Relaxed structures from a DFT study of interstitial O at the Σ3 (112)[1-10] symmetric tilt grain boundary in CsCl-type RuAl

They can include metastable forms and reference structures, such as a clean host or a free molecule. Learned potentials proposed many of the starting structures, and made any amorphous part.

A periodic cell (Al88ORu88), relaxed in r2SCAN with the first 24 atoms held:
177
Lattice="8.4373 5.1668 0 -8.4373 5.1668 0 0 0 27.0687" pbc="T T T"
Al 1.055 0.953 0
Ru -3.164 3.517 0
Ru 1.055 3.517 0
Ru 5.273 3.517 0
Al -3.164 6.119 0
Al 1.055 6.119 0
Al 5.273 6.119 0
Ru 1.055 8.684 0
Ru -5.273 5.135 1.256
Ru -1.054 5.135 1.256
Ru 3.164 5.135 1.256
Ru 7.382 5.135 1.256
Al -1.054 2.572 1.362
Al 3.164 2.572 1.362
Al -1.055 7.739 1.362
Al 3.164 7.739 1.362
Al -1.054 2.572 25.707
Al 3.164 2.572 25.707
Al -1.055 7.739 25.707
Al 3.164 7.739 25.707
Ru -5.273 5.135 25.813
Ru -1.054 5.135 25.813
Ru 3.164 5.135 25.813
Ru 7.382 5.135 25.813
Ru 1.054 1.679 2.453
Al -3.164 4.267 2.512
Al 1.055 4.268 2.513
Al 5.274 4.268 2.512
Ru -3.164 6.846 2.452
Ru 1.055 6.846 2.453
Ru 5.273 6.846 2.453
Al 1.055 9.435 2.512
Al -1.054 0.876 3.74
Ru -5.271 3.453 3.733
Ru -1.053 3.454 3.733
Ru 3.165 3.454 3.732
Al -5.273 6.042 3.738
Al -1.054 6.043 3.739
Al 3.165 6.043 3.74
Ru -1.053 8.62 3.732
Al -3.161 2.57 4.913
Al 1.057 2.571 4.914
Ru -7.379 5.162 4.922
Ru -3.161 5.16 4.921
Ru 1.057 5.162 4.922
Ru 5.276 5.162 4.922
Al -3.161 7.736 4.909
Al 1.058 7.738 4.913
Ru -1.05 1.74 6.16
Al -5.268 4.325 6.162
Al -1.05 4.324 6.161
Al 3.168 4.324 6.159
Ru -5.269 6.906 6.156
Ru -1.05 6.906 6.157
Ru 3.168 6.906 6.159
Al -1.049 9.491 6.158
Ru 5.28 3.432 7.345
Al -3.158 6.014 7.348
Al 5.28 6.015 7.35
Al 1.063 0.85 7.35
Ru -3.157 3.433 7.355
Ru 1.061 3.435 7.355
Al 1.06 6.017 7.35
Ru 1.062 8.602 7.353
Al -1.044 2.603 8.602
Al 3.173 2.603 8.595
Ru -5.265 5.18 8.592
Ru -1.046 5.178 8.589
Ru 3.17 5.179 8.586
Ru 7.394 5.179 8.586
Al -1.046 7.769 8.595
Al 3.171 7.771 8.6
Ru 1.069 1.719 9.781
Al -3.154 4.297 9.776
Al 1.064 4.298 9.778
Al 5.284 4.29 9.751
Ru -3.155 6.881 9.772
Ru 1.063 6.886 9.778
Ru 5.283 6.887 9.775
Al 1.067 9.464 9.773
Al -1.038 0.909 10.996
Al -5.257 6.073 11.012
Al -1.046 6.073 11.001
Al 3.169 6.073 10.998
Ru -5.262 3.497 11.062
Ru -1.045 3.497 11.064
Ru 3.177 3.491 11.053
Ru -1.041 8.66 11.052
Al -3.152 7.749 12.135
Al -3.153 2.585 12.152
Al 1.068 2.608 12.153
Ru 5.287 5.182 12.197
Al 1.066 7.774 12.15
Ru -7.369 5.209 12.26
Ru -3.151 5.192 12.266
Ru 1.063 5.209 12.264
Ru -1.049 1.668 13.507
Al -5.251 4.243 13.522
Al -1.047 4.235 13.529
Al 3.192 4.249 13.497
Ru -1.033 6.828 13.514
Ru 3.182 6.839 13.505
Ru -5.261 6.852 13.533
Al -1.056 9.399 13.5
Ru 5.284 5.262 14.734
Ru -7.381 5.192 14.767
Ru 1.087 5.181 14.791
Ru -3.149 5.259 14.798
Al -3.121 7.827 14.83
Al 1.043 2.585 14.871
Al -3.154 2.655 14.867
Al 1.089 7.745 14.866
Ru 3.137 3.488 15.937
Al -1.037 0.932 16.014
Ru -5.267 3.5 15.973
Ru -1.048 3.505 15.977
Al -5.298 6.041 16.042
Al -1.017 6.078 16.029
Al 3.195 6.103 16.015
Ru -0.998 8.654 15.956
Al 5.505 4.498 17.105
Ru 1.039 1.722 17.248
Ru -3.133 6.878 17.239
Al -3.166 4.318 17.26
Al 1.012 4.296 17.295
Ru 1.088 6.88 17.264
Ru 5.279 6.934 17.255
Al 1.073 9.461 17.272
O 4.223 3.464 17.848
Al -1.005 7.789 18.434
Al 3.175 7.774 18.448
Al -1.059 2.622 18.453
Ru -5.268 5.154 18.464
Ru -1.083 5.205 18.453
Ru 3.144 5.213 18.477
Ru 7.416 5.195 18.467
Al 2.949 2.429 18.61
Al 1.047 0.842 19.731
Ru -3.164 3.447 19.702
Ru 5.296 3.45 19.724
Ru 1.014 3.456 19.722
Al -3.187 6.005 19.728
Al 1.028 6.025 19.709
Al 5.309 6.058 19.692
Ru 1.062 8.607 19.702
Ru -1.053 1.758 20.909
Al -5.277 4.308 20.909
Al 3.131 4.306 20.931
Al -1.076 4.351 20.907
Ru -1.078 6.934 20.891
Ru 3.161 6.887 20.877
Al -1.037 9.51 20.901
Ru -5.276 6.89 20.95
Al -3.174 2.564 22.147
Ru 5.272 5.149 22.117
Ru 1.039 5.17 22.148
Al 1.054 7.736 22.141
Al 1.049 2.576 22.164
Ru -7.384 5.16 22.155
Ru -3.174 5.159 22.155
Al -3.17 7.736 22.163
Al -1.067 0.876 23.323
Ru -5.277 3.444 23.332
Ru -1.063 3.455 23.335
Ru 3.16 3.451 23.348
Al -1.062 6.049 23.32
Al 3.163 6.042 23.315
Ru -1.052 8.622 23.336
Al -5.281 6.033 23.353
Al 5.274 4.27 24.546
Ru 1.047 1.678 24.62
Al -3.169 4.262 24.559
Al 1.048 4.266 24.556
Ru -3.164 6.847 24.62
Ru 1.053 6.843 24.614
Ru 5.268 6.839 24.612
Al 1.054 9.431 24.558

A slab (Al88ORu88, net moment 8 μB), relaxed in r2SCAN with the first 24 atoms held:
177
Lattice="8.4373 5.1668 0 -8.4373 5.1668 0 0 0 38.54" pbc="T T F"
Al -1.054 2.571 17.3
Al 3.165 2.571 17.3
Al -1.054 7.738 17.3
Al 3.165 7.738 17.3
Ru -5.272 5.135 17.399
Ru -1.054 5.135 17.399
Ru 3.165 5.136 17.399
Ru 7.383 5.135 17.399
Al 1.055 0.956 18.665
Ru -3.163 3.521 18.657
Ru 1.055 3.522 18.657
Ru 5.274 3.521 18.657
Al -3.163 6.123 18.665
Al 1.055 6.123 18.665
Al 5.274 6.123 18.665
Ru 1.055 8.688 18.657
Ru -5.272 5.139 19.915
Ru -1.054 5.139 19.915
Ru 3.165 5.139 19.915
Ru 7.383 5.139 19.915
Al -1.054 2.576 20.02
Al 3.165 2.576 20.02
Al -1.054 7.743 20.02
Al 3.165 7.743 20.02
O 1.056 1.168 5.276
Al 1.055 2.56 6.389
Al -3.192 2.462 6.497
Ru -7.381 4.954 6.505
Ru -3.127 5.066 6.544
Ru 1.058 5.104 6.524
Ru 5.243 5.066 6.543
Al -3.134 7.63 6.497
Al 1.056 7.585 6.478
Ru -5.305 3.588 7.51
Ru -1.08 3.559 7.503
Ru 3.189 3.559 7.503
Ru -1.022 8.754 7.51
Al -1.099 0.966 7.674
Al -5.224 6.134 7.672
Al -1.044 6.134 7.654
Al 3.158 6.134 7.653
Ru 1.057 1.692 8.769
Al -3.17 4.31 8.909
Al 1.056 4.291 8.884
Al 5.284 4.309 8.909
Ru -3.143 6.906 8.88
Ru 1.056 6.898 8.871
Ru 5.256 6.906 8.88
Al 1.056 9.452 8.981
Al -1.04 2.617 10.005
Al 3.155 2.616 10.005
Al -1.047 7.786 10.032
Al 3.16 7.787 10.033
Ru -5.268 5.195 10.071
Ru -1.05 5.183 10.064
Ru 3.163 5.183 10.064
Ru 7.381 5.195 10.072
Al 1.057 0.86 11.277
Ru -3.16 3.435 11.285
Ru 1.056 3.425 11.265
Ru 5.272 3.434 11.284
Al -3.154 6.02 11.301
Al 1.057 6.013 11.292
Al 5.267 6.02 11.302
Ru 1.055 8.596 11.316
Ru -1.053 1.729 12.47
Al -5.266 4.315 12.498
Al -1.049 4.312 12.49
Al 3.161 4.313 12.49
Ru -5.271 6.897 12.471
Ru -1.05 6.895 12.482
Ru 3.163 6.896 12.483
Al -1.061 9.482 12.498
Al -3.162 2.567 13.734
Al 1.056 2.567 13.726
Ru -7.382 5.16 13.723
Ru -3.161 5.158 13.73
Ru 1.055 5.154 13.723
Ru 5.271 5.158 13.731
Al -3.163 7.734 13.733
Al 1.056 7.73 13.75
Al -1.055 0.875 14.905
Ru -1.054 3.449 14.92
Ru 3.164 3.449 14.92
Ru -5.271 3.451 14.923
Al -5.275 6.042 14.905
Al -1.054 6.04 14.91
Al 3.161 6.04 14.91
Ru -1.056 8.617 14.923
Al -3.163 4.266 16.142
Al 1.054 4.266 16.139
Al 5.272 4.266 16.142
Al 1.055 9.435 16.139
Ru 1.054 1.681 16.203
Ru -3.165 6.847 16.204
Ru 1.054 6.846 16.208
Ru 5.273 6.847 16.205
Ru 1.054 1.69 21.119
Ru -3.165 6.856 21.119
Ru 1.054 6.856 21.119
Ru 5.273 6.856 21.119
Al -3.164 4.276 21.177
Al 1.054 4.277 21.177
Al 5.273 4.276 21.177
Al 1.054 9.443 21.177
Al -1.056 0.877 22.4
Ru -5.273 3.457 22.395
Ru -1.055 3.457 22.395
Ru 3.164 3.457 22.395
Al -5.275 6.044 22.4
Al -1.056 6.043 22.4
Al 3.162 6.043 22.4
Ru -1.055 8.624 22.395
Al -3.164 2.583 23.592
Al 1.055 2.583 23.592
Ru -7.383 5.172 23.595
Ru -3.164 5.172 23.595
Ru 1.054 5.172 23.595
Ru 5.273 5.172 23.595
Al -3.164 7.75 23.592
Al 1.055 7.75 23.592
Ru -1.054 1.735 24.824
Al -5.273 4.318 24.824
Al -1.054 4.318 24.824
Al 3.164 4.318 24.824
Ru -5.272 6.901 24.824
Ru -1.054 6.901 24.824
Ru 3.165 6.901 24.824
Al -1.054 9.485 24.824
Al 1.056 0.86 26.032
Ru -3.163 3.443 26.049
Ru 1.056 3.443 26.049
Ru 5.274 3.443 26.049
Al -3.163 6.027 26.032
Al 1.056 6.027 26.032
Al 5.274 6.027 26.032
Ru 1.056 8.61 26.049
Al -1.053 2.588 27.251
Al 3.165 2.588 27.251
Ru -5.272 5.166 27.255
Ru -1.053 5.166 27.255
Ru 3.165 5.167 27.255
Ru 7.384 5.166 27.255
Al -1.053 7.755 27.251
Al 3.165 7.755 27.251
Ru 1.056 1.742 28.467
Al -3.162 4.338 28.51
Al 1.057 4.338 28.51
Al 5.275 4.338 28.51
Ru -3.163 6.909 28.466
Ru 1.056 6.909 28.466
Ru 5.274 6.909 28.467
Al 1.057 9.505 28.51
Al -1.054 0.858 29.638
Al -5.272 6.026 29.639
Al -1.054 6.025 29.638
Al 3.165 6.026 29.639
Ru -5.272 3.453 29.677
Ru -1.053 3.453 29.677
Ru 3.165 3.453 29.677
Ru -1.053 8.619 29.677
Al -3.163 2.675 30.885
Al 1.057 2.675 30.885
Al -3.163 7.841 30.885
Al 1.057 7.841 30.885
Ru -7.383 5.276 31.017
Ru -3.164 5.276 31.017
Ru 1.054 5.276 31.017
Ru 5.273 5.276 31.017
Ru -1.053 1.643 32.009
Al -5.274 4.205 32.042
Al -1.056 4.204 32.042
Al 3.163 4.205 32.042
Ru -5.272 6.81 32.01
Ru -1.053 6.809 32.009
Ru 3.166 6.81 32.01
Al -1.056 9.371 32.042

A slab (Al88ORu88, net moment 9 μB), relaxed in r2SCAN with the first 24 atoms held:
177
Lattice="8.4373 5.1668 0 -8.4373 5.1668 0 0 0 38.54" pbc="T T F"
Al -1.054 2.571 17.3
Al 3.165 2.571 17.3
Al -1.054 7.738 17.3
Al 3.165 7.738 17.3
Ru -5.272 5.135 17.399
Ru -1.054 5.135 17.399
Ru 3.165 5.136 17.399
Ru 7.383 5.135 17.399
Al 1.055 0.956 18.665
Ru -3.163 3.521 18.657
Ru 1.055 3.522 18.657
Ru 5.274 3.521 18.657
Al -3.163 6.123 18.665
Al 1.055 6.123 18.665
Al 5.274 6.123 18.665
Ru 1.055 8.688 18.657
Ru -5.272 5.139 19.915
Ru -1.054 5.139 19.915
Ru 3.165 5.139 19.915
Ru 7.383 5.139 19.915
Al -1.054 2.576 20.02
Al 3.165 2.576 20.02
Al -1.054 7.743 20.02
Al 3.165 7.743 20.02
Al -3.165 2.477 6.499
Al 1.054 2.477 6.499
Ru -7.38 5.082 6.528
Ru -3.161 5.082 6.529
Ru 1.057 5.082 6.528
Ru 5.276 5.082 6.529
Al -3.165 7.643 6.499
Al 1.054 7.644 6.499
Ru -5.274 3.548 7.521
Ru -1.055 3.548 7.521
Ru 3.163 3.548 7.521
Ru -1.055 8.715 7.521
Al -1.052 0.948 7.648
Al -5.271 6.115 7.648
Al -1.052 6.114 7.648
Al 3.166 6.114 7.648
Ru 1.056 1.722 8.864
Al -3.163 4.294 8.901
Al 1.055 4.294 8.901
Al 5.274 4.294 8.901
Ru -3.162 6.888 8.864
Ru 1.056 6.888 8.864
Ru 5.275 6.888 8.864
Al 1.055 9.461 8.901
Al -1.053 2.615 10.022
Al 3.166 2.615 10.022
Al -1.053 7.782 10.022
Al 3.166 7.782 10.022
Ru -5.272 5.185 10.065
Ru -1.054 5.185 10.065
Ru 3.165 5.185 10.065
Ru 7.384 5.185 10.065
Al 1.056 0.852 11.297
Ru -3.163 3.432 11.286
Ru 1.055 3.433 11.286
Ru 5.274 3.432 11.286
Al -3.163 6.019 11.297
Al 1.056 6.019 11.297
Al 5.274 6.019 11.297
Ru 1.055 8.599 11.286
Ru -1.054 1.729 12.478
Al -5.273 4.315 12.492
Al -1.054 4.315 12.492
Al 3.164 4.315 12.492
Ru -5.272 6.896 12.478
Ru -1.054 6.896 12.478
Ru 3.165 6.896 12.478
Al -1.054 9.481 12.492
Al -3.163 2.566 13.734
Al 1.056 2.566 13.734
Ru -7.383 5.157 13.729
Ru -3.164 5.157 13.729
Ru 1.055 5.157 13.729
Ru 5.273 5.157 13.729
Al -3.163 7.733 13.734
Al 1.056 7.733 13.734
Al -1.056 0.874 14.909
Ru -5.273 3.45 14.921
Ru -1.054 3.45 14.921
Ru 3.164 3.45 14.921
Al -5.275 6.041 14.908
Al -1.056 6.041 14.908
Al 3.162 6.042 14.908
Ru -1.054 8.617 14.921
Al -3.164 4.267 16.141
Al 1.054 4.267 16.141
Al 5.273 4.267 16.141
Al 1.054 9.434 16.141
Ru 1.054 1.68 16.205
Ru -3.165 6.847 16.205
Ru 1.054 6.847 16.205
Ru 5.272 6.847 16.205
Ru 1.054 1.689 21.119
Ru -3.165 6.855 21.118
Ru 1.054 6.855 21.12
Ru 5.272 6.856 21.119
Al -3.165 4.276 21.179
Al 1.054 4.276 21.176
Al 5.274 4.276 21.175
Al 1.055 9.443 21.178
Al -1.055 0.876 22.399
Ru -5.274 3.457 22.4
Ru -1.054 3.457 22.394
Ru 3.164 3.456 22.391
Al -5.275 6.043 22.401
Al -1.058 6.043 22.402
Al 3.162 6.044 22.402
Ru -1.055 8.623 22.394
Al -3.162 2.583 23.593
Al 1.058 2.584 23.591
Ru -7.382 5.171 23.598
Ru -3.165 5.171 23.599
Ru 1.053 5.173 23.591
Ru 5.274 5.172 23.59
Al -3.165 7.75 23.59
Al 1.053 7.751 23.595
Ru -1.049 1.734 24.821
Al -5.274 4.321 24.835
Al -1.053 4.317 24.823
Al 3.163 4.316 24.811
Ru -5.27 6.9 24.825
Ru -1.058 6.901 24.826
Ru 3.165 6.907 24.825
Al -1.057 9.483 24.819
Al 1.061 0.862 26.037
Ru 1.06 3.443 26.045
Ru 5.27 3.442 26.043
Al -3.165 6.024 26.042
Al 1.052 6.028 26.025
Al 5.281 6.026 26.022
Ru -3.162 3.443 26.05
Ru 1.051 8.611 26.056
Al -1.045 2.583 27.247
Ru 3.167 5.171 27.229
Ru 7.386 5.162 27.244
Al 3.166 2.584 27.254
Ru -5.274 5.166 27.276
Ru -1.05 5.161 27.255
Al -1.062 7.755 27.257
Al 3.161 7.768 27.264
Ru 1.056 1.726 28.485
Al -3.161 4.337 28.518
Al 1.064 4.337 28.501
Al 5.281 4.34 28.497
Ru -3.163 6.907 28.477
Ru 1.051 6.913 28.461
Ru 5.273 6.913 28.451
Al 1.052 9.504 28.534
Al -1.069 0.85 29.609
Al -1.044 6.023 29.63
Al 3.16 6.034 29.585
Ru -1.039 3.441 29.677
Ru -5.281 3.46 29.729
Ru 3.184 3.475 29.666
Al -5.267 6.036 29.663
Ru -1.064 8.626 29.691
Al 1.094 2.695 30.839
Al -3.132 2.667 30.858
Al -3.203 7.819 30.912
Al 1.041 7.824 30.881
Ru -3.134 5.255 31.013
Ru 1.075 5.283 31.023
Ru 5.267 5.291 31.018
Ru -7.427 5.287 31.135
Ru -1.035 1.623 31.987
Al -1.03 4.186 32.047
Ru 3.199 6.696 31.96
Ru -5.333 6.793 32.029
Ru -1.066 6.774 31.999
Al -5.107 4.029 32.145
Al 3.175 4.126 32.066
Al -1.131 9.312 32.062
O -6.184 5.204 32.89

A slab (Al88ORu88, net moment 8 μB), relaxed in r2SCAN with the first 24 atoms held:
177
Lattice="8.4373 5.1668 0 -8.4373 5.1668 0 0 0 38.54" pbc="T T F"
Al -1.054 2.571 17.3
Al 3.165 2.571 17.3
Al -1.054 7.738 17.3
Al 3.165 7.738 17.3
Ru -5.272 5.135 17.399
Ru -1.054 5.135 17.399
Ru 3.165 5.136 17.399
Ru 7.383 5.135 17.399
Al 1.055 0.956 18.665
Ru -3.163 3.521 18.657
Ru 1.055 3.522 18.657
Ru 5.274 3.521 18.657
Al -3.163 6.123 18.665
Al 1.055 6.123 18.665
Al 5.274 6.123 18.665
Ru 1.055 8.688 18.657
Ru -5.272 5.139 19.915
Ru -1.054 5.139 19.915
Ru 3.165 5.139 19.915
Ru 7.383 5.139 19.915
Al -1.054 2.576 20.02
Al 3.165 2.576 20.02
Al -1.054 7.743 20.02
Al 3.165 7.743 20.02
Al -3.165 2.477 6.499
Al 1.054 2.477 6.499
Ru -7.38 5.082 6.529
Ru -3.161 5.082 6.528
Ru 1.057 5.082 6.529
Ru 5.276 5.082 6.529
Al -3.165 7.644 6.499
Al 1.054 7.644 6.499
Ru -5.274 3.548 7.521
Ru -1.055 3.548 7.521
Ru 3.163 3.548 7.521
Ru -1.055 8.715 7.521
Al -1.052 0.948 7.648
Al -5.271 6.115 7.648
Al -1.052 6.115 7.648
Al 3.166 6.115 7.648
Ru 1.056 1.722 8.864
Al -3.163 4.295 8.901
Al 1.055 4.295 8.901
Al 5.274 4.295 8.901
Ru -3.162 6.889 8.864
Ru 1.056 6.888 8.864
Ru 5.275 6.889 8.864
Al 1.055 9.461 8.901
Al -1.053 2.615 10.022
Al 3.166 2.615 10.022
Al -1.053 7.782 10.022
Al 3.166 7.782 10.022
Ru -5.272 5.185 10.065
Ru -1.054 5.185 10.065
Ru 3.165 5.185 10.065
Ru 7.383 5.185 10.065
Al 1.056 0.852 11.297
Ru -3.163 3.433 11.286
Ru 1.055 3.433 11.286
Ru 5.274 3.433 11.286
Al -3.163 6.019 11.297
Al 1.056 6.019 11.297
Al 5.274 6.019 11.297
Ru 1.055 8.599 11.286
Ru -1.054 1.729 12.478
Al -5.273 4.315 12.492
Al -1.054 4.315 12.492
Al 3.164 4.315 12.492
Ru -5.272 6.896 12.478
Ru -1.054 6.896 12.478
Ru 3.165 6.896 12.478
Al -1.054 9.482 12.492
Al -3.163 2.566 13.734
Al 1.056 2.566 13.734
Ru -7.383 5.157 13.729
Ru -3.164 5.157 13.729
Ru 1.054 5.157 13.728
Ru 5.273 5.157 13.729
Al -3.163 7.733 13.734
Al 1.056 7.733 13.734
Al -1.056 0.874 14.909
Ru -1.054 3.45 14.921
Ru -5.273 3.45 14.921
Ru 3.164 3.45 14.921
Al -5.275 6.041 14.908
Al -1.056 6.041 14.908
Al 3.162 6.041 14.908
Ru -1.054 8.617 14.921
Al -3.164 4.267 16.141
Al 1.054 4.267 16.141
Al 5.273 4.267 16.141
Al 1.054 9.434 16.141
Ru 1.054 1.681 16.205
Ru -3.165 6.847 16.205
Ru 1.054 6.847 16.205
Ru 5.272 6.847 16.205
Ru 1.054 1.69 21.119
Ru -3.165 6.857 21.12
Ru 1.054 6.856 21.118
Ru 5.272 6.856 21.118
Al -3.164 4.277 21.176
Al 1.054 4.277 21.178
Al 5.273 4.277 21.177
Al 1.053 9.444 21.176
Al -1.058 0.877 22.399
Ru -5.274 3.457 22.391
Ru -1.055 3.457 22.395
Ru 3.164 3.458 22.398
Al -5.276 6.045 22.403
Al -1.055 6.044 22.399
Al 3.162 6.044 22.403
Ru -1.055 8.624 22.396
Al -3.166 2.583 23.59
Al 1.055 2.585 23.595
Ru -7.386 5.173 23.593
Ru -3.163 5.173 23.592
Ru 1.055 5.171 23.596
Ru 5.272 5.171 23.596
Al 1.057 7.75 23.59
Al -3.164 7.751 23.596
Ru -1.057 1.736 24.822
Al -5.273 4.315 24.807
Al -1.054 4.319 24.824
Al 3.164 4.32 24.833
Ru -5.273 6.905 24.83
Ru -1.051 6.903 24.822
Ru 3.164 6.899 24.829
Al -1.056 9.486 24.825
Al 1.049 0.861 26.026
Ru -3.166 3.443 26.043
Al -3.156 6.028 26.026
Al 1.061 6.025 26.035
Al 5.27 6.026 26.034
Ru 1.058 8.609 26.044
Ru 1.055 3.444 26.056
Ru 5.273 3.444 26.056
Al -1.061 2.591 27.246
Ru -5.272 5.164 27.225
Al -1.046 7.758 27.246
Al 3.165 2.597 27.271
Ru -1.051 5.17 27.255
Ru 3.165 5.159 27.276
Ru 7.381 5.17 27.257
Al 3.165 7.75 27.255
Ru 1.052 1.753 28.46
Al -3.168 4.344 28.499
Al 1.067 4.341 28.527
Al 5.264 4.341 28.528
Ru -3.16 6.92 28.46
Ru 1.059 6.908 28.468
Ru 5.272 6.908 28.467
Al 1.062 9.511 28.5
Al -1.045 0.874 29.631
Al -5.272 6.018 29.559
Al -1.063 6.041 29.628
Ru -5.272 3.465 29.669
Ru -1.073 3.472 29.661
Al 3.165 6.025 29.654
Ru -1.035 8.638 29.662
Ru 3.164 3.424 29.771
Al -3.17 2.695 30.879
Al 1.008 2.694 30.861
Al -3.117 7.861 30.861
Al 1.067 7.862 30.88
Ru -7.349 5.316 31.03
Ru -3.196 5.318 31.029
Ru 1.028 5.288 31.036
Ru 5.297 5.287 31.035
Ru -1.088 1.628 31.995
Al -1.085 4.189 32.045
Ru -5.273 6.682 32.033
Ru -1.018 6.793 31.993
Ru 3.168 6.831 32.013
Al -1.025 9.358 32.044
Al -5.271 4.145 32.063
Al 3.161 4.287 32.153
O 3.164 2.896 33.264

A slab (Al88ORu88, net moment 8.8 μB), relaxed in r2SCAN with the first 24 atoms held:
177
Lattice="8.4373 5.1668 0 -8.4373 5.1668 0 0 0 38.54" pbc="T T F"
Al -1.054 2.571 17.3
Al 3.165 2.571 17.3
Al -1.054 7.738 17.3
Al 3.165 7.738 17.3
Ru -5.272 5.135 17.399
Ru -1.054 5.135 17.399
Ru 3.165 5.136 17.399
Ru 7.383 5.135 17.399
Al 1.055 0.956 18.665
Ru -3.163 3.521 18.657
Ru 1.055 3.522 18.657
Ru 5.274 3.521 18.657
Al -3.163 6.123 18.665
Al 1.055 6.123 18.665
Al 5.274 6.123 18.665
Ru 1.055 8.688 18.657
Ru -5.272 5.139 19.915
Ru -1.054 5.139 19.915
Ru 3.165 5.139 19.915
Ru 7.383 5.139 19.915
Al -1.054 2.576 20.02
Al 3.165 2.576 20.02
Al -1.054 7.743 20.02
Al 3.165 7.743 20.02
Al -3.165 2.477 6.499
Al 1.054 2.477 6.499
Ru -7.38 5.082 6.529
Ru -3.161 5.082 6.528
Ru 1.057 5.082 6.529
Ru 5.276 5.082 6.529
Al -3.165 7.644 6.499
Al 1.054 7.644 6.499
Ru -5.274 3.548 7.521
Ru -1.055 3.548 7.521
Ru 3.163 3.549 7.521
Ru -1.055 8.715 7.521
Al -1.052 0.948 7.648
Al -5.271 6.115 7.648
Al -1.052 6.115 7.648
Al 3.166 6.115 7.648
Ru 1.056 1.722 8.864
Al -3.163 4.295 8.901
Al 1.055 4.295 8.901
Al 5.274 4.295 8.901
Ru -3.162 6.889 8.864
Ru 1.056 6.889 8.864
Ru 5.275 6.889 8.864
Al 1.055 9.461 8.901
Al -1.053 2.616 10.022
Al 3.166 2.616 10.022
Al -1.053 7.782 10.022
Al 3.166 7.782 10.022
Ru -5.272 5.185 10.065
Ru -1.054 5.186 10.065
Ru 3.165 5.186 10.065
Ru 7.383 5.186 10.065
Al 1.056 0.852 11.297
Ru -3.163 3.433 11.286
Ru 1.055 3.433 11.286
Ru 5.274 3.433 11.286
Al -3.163 6.019 11.297
Al 1.056 6.019 11.297
Al 5.275 6.019 11.297
Ru 1.055 8.6 11.286
Ru -1.053 1.729 12.478
Al -5.273 4.315 12.492
Al -1.054 4.315 12.492
Al 3.164 4.315 12.492
Ru -5.272 6.896 12.478
Ru -1.053 6.896 12.478
Ru 3.165 6.896 12.478
Al -1.054 9.482 12.492
Al -3.163 2.566 13.734
Al 1.056 2.566 13.734
Ru -7.383 5.157 13.729
Ru -3.164 5.157 13.729
Ru 1.054 5.157 13.729
Ru 5.273 5.157 13.729
Al -3.163 7.733 13.734
Al 1.056 7.733 13.734
Al -1.056 0.875 14.908
Ru -5.273 3.45 14.921
Ru -1.054 3.45 14.921
Ru 3.164 3.45 14.921
Al -5.275 6.042 14.909
Al -1.056 6.041 14.909
Al 3.163 6.042 14.908
Ru -1.054 8.617 14.921
Al -3.164 4.267 16.141
Al 1.054 4.267 16.141
Al 5.273 4.267 16.141
Al 1.054 9.434 16.141
Ru 1.054 1.68 16.205
Ru -3.165 6.847 16.205
Ru 1.054 6.847 16.205
Ru 5.272 6.847 16.205
Ru 1.054 1.689 21.118
Ru -3.165 6.856 21.118
Ru 1.055 6.856 21.119
Ru 5.272 6.856 21.12
Al -3.165 4.276 21.178
Al 1.054 4.276 21.176
Al 5.273 4.277 21.176
Al 1.055 9.443 21.178
Al -1.054 0.876 22.4
Ru -5.273 3.458 22.401
Ru -1.054 3.456 22.394
Ru 3.164 3.456 22.391
Al -5.275 6.044 22.401
Al -1.058 6.043 22.4
Al 3.162 6.045 22.403
Ru -1.055 8.623 22.394
Al -3.162 2.584 23.595
Al 1.057 2.583 23.59
Ru -7.38 5.171 23.598
Ru -3.166 5.171 23.597
Ru 1.052 5.173 23.592
Ru 5.275 5.173 23.591
Al -3.165 7.75 23.59
Al 1.053 7.751 23.594
Ru -1.05 1.733 24.823
Al -5.272 4.325 24.841
Al -1.054 4.316 24.82
Al 3.164 4.319 24.81
Ru -5.272 6.903 24.826
Ru -1.057 6.9 24.823
Ru 3.164 6.91 24.827
Al -1.054 9.482 24.819
Al 1.062 0.861 26.036
Ru 1.06 3.445 26.044
Ru 5.271 3.445 26.044
Al -3.168 6.027 26.036
Al 1.05 6.031 26.026
Al 5.28 6.031 26.025
Ru -3.162 3.445 26.054
Ru 1.055 8.612 26.054
Al -1.044 2.586 27.247
Ru -1.053 5.162 27.248
Ru 3.166 5.179 27.226
Ru 7.384 5.162 27.247
Al -1.061 7.752 27.248
Al 3.166 2.593 27.25
Ru -5.271 5.175 27.287
Al 3.166 7.777 27.274
Ru 1.066 1.738 28.472
Al -3.153 4.329 28.52
Al 1.062 4.34 28.498
Al 5.271 4.341 28.498
Ru -3.172 6.905 28.471
Ru 1.052 6.913 28.463
Ru 5.279 6.914 28.462
Al 1.048 9.496 28.52
Al -1.06 0.839 29.617
Al -1.046 6.006 29.618
Al 3.166 6.033 29.582
Ru -1.019 3.43 29.677
Ru -5.272 3.46 29.745
Ru 3.166 3.479 29.663
Al -5.272 6.045 29.711
Ru -1.087 8.597 29.677
Al -3.133 2.68 30.885
Al 1.129 2.658 30.906
Al -3.235 7.824 30.907
Al 1.027 7.847 30.885
Ru -7.447 5.261 30.978
Ru -3.1 5.26 30.977
Ru 1.076 5.292 31.016
Ru 5.254 5.293 31.016
Ru -1.042 1.615 31.986
Al -1.004 4.181 32.036
Ru 3.164 6.721 31.957
Ru -1.063 6.782 31.988
Al -1.106 9.348 32.037
Al 3.165 4.123 32.061
Ru -5.272 6.769 32.123
Al -5.273 4.088 32.174
O -5.267 5.361 33.382
